Relaxed crystal structures

Mg2In2Te5 (P-3m1), relaxed in r2SCAN:
{"group": "P-3m1", "cell": {"a": 4.371, "c": 18.09}, "sites": [["Mg", "2d", "1/3", "2/3", 0.0955], ["In", "2d", "1/3", "2/3", 0.6753], ["Te", "1a", 0, 0, 0], ["Te", "2d", "1/3", "2/3", 0.3986], ["Te", "2d", "1/3", "2/3", 0.8254]]}

Mg2In2Te5 (C2), relaxed in r2SCAN:
{"group": "C2", "cell": {"a": 14.18, "b": 6.357, "c": 10.139, "beta": 135.07}, "sites": [["Mg", "4c", 0.2076, 0, 0.8119], ["In", "4c", 0.3986, -0.0291, 0.6061], ["Te", "4c", 0.0961, 0.2209, 0.9097], ["Te", "4c", 0.3172, 0.2571, 0.7224], ["Te", "2b", 0, 0.7392, 0.5]]}

Mg3Bi2 (Ia-3), relaxed in r2SCAN:
{"group": "Ia-3", "cell": {"a": 13.596}, "sites": [["Mg", "48e", 0.1122, 0.1318, 0.6273], ["Bi", "8a", 0, 0, 0], ["Bi", "24d", 0.2636, 0, 0.25]]}
